Relaxed crystal structures

Y2(CN2)3 (R-3c), relaxed in r2SCAN:
{"group": "R-3c", "cell": {"a": 6.451, "c": 29.738}, "sites": [["Y", "12c", 0, 0, 0.1635], ["C", "18e", 0.2926, 0, 0.25], ["N", "36f", 0.0065, 0.4143, 0.9553]]}

BCN (Cc), relaxed in r2SCAN:
{"group": "Cc", "cell": {"a": 7.498, "b": 14.954, "c": 4.304, "beta": 112.4}, "sites": [["C", "4a", -0.0013, 0.0399, -0.0084], ["C", "4a", -0.0014, 0.0421, 0.3258], ["C", "4a", 0, 0.1235, 0.5], ["C", "4a", -0.0003, 0.1217, 0.8259], ["B", "4a", 0.0028, 0.2079, 0.0118], ["N", "4a", 0.0024, 0.2058, 0.3482], ["B", "4a", 0.0059, 0.2905, 0.5199], ["N", "4a", 0.006, 0.2916, 0.8525], ["B", "4a", 0.0093, 0.3753, 0.0209], ["N", "4a", 0.0091, 0.3738, 0.3542], ["B", "4a", 0.0103, 0.4578, 0.5216], ["N", "4a", 0.0103, 0.4586, 0.8552]]}

B9C2N9 (Cm), relaxed in r2SCAN:
{"group": "Cm", "cell": {"a": 7.042, "b": 37.477, "c": 4.324, "beta": 101.83}, "sites": [["C", "2a", 0, 0, 0], ["C", "2a", 0.0001, 0, 0.3373], ["C", "4b", -0.0002, 0.0325, 0.5098], ["C", "4b", -0.0001, 0.0324, 0.8365], ["B", "4b", -0.0011, 0.0666, 0.0203], ["N", "4b", -0.0009, 0.0655, 0.3561], ["B", "4b", -0.0017, 0.0992, 0.5256], ["N", "4b", -0.0016, 0.1, 0.8578], ["B", "4b", -0.0021, 0.1332, 0.024], ["N", "4b", -0.0019, 0.1326, 0.3574], ["B", "4b", -0.0021, 0.1662, 0.5238], ["N", "4b", -0.0019, 0.1664, 0.8573], ["B", "4b", -0.0019, 0.1997, 0.0238], ["N", "4b", -0.0017, 0.1996, 0.3573], ["B", "4b", -0.0016, 0.233, 0.5238], ["N", "4b", -0.0014, 0.2331, 0.8573], ["B", "4b", -0.0015, 0.2664, 0.0238], ["N", "4b", -0.0013, 0.2664, 0.3574], ["B", "4b", -0.0015, 0.2998, 0.5238], ["N", "4b", -0.0013, 0.2998, 0.8573], ["B", "4b", -0.002, 0.3332, 0.0236], ["N", "4b", -0.0017, 0.3331, 0.3572], ["B", "4b", -0.0029, 0.3666, 0.5233], ["N", "4b", -0.0026, 0.3665, 0.8569], ["B", "4b", -0.0046, 0.4, 0.0228], ["N", "4b", -0.0041, 0.3999, 0.3565], ["B", "4b", -0.0067, 0.4334, 0.5223], ["N", "4b", -0.0067, 0.4333, 0.8558], ["B", "4b", -0.0092, 0.4667, 0.0217], ["N", "4b", -0.0091, 0.4666, 0.3551], ["B", "2a", 0.4904, 0, 0.5219], ["N", "2a", 0.4905, 0, 0.8551]]}
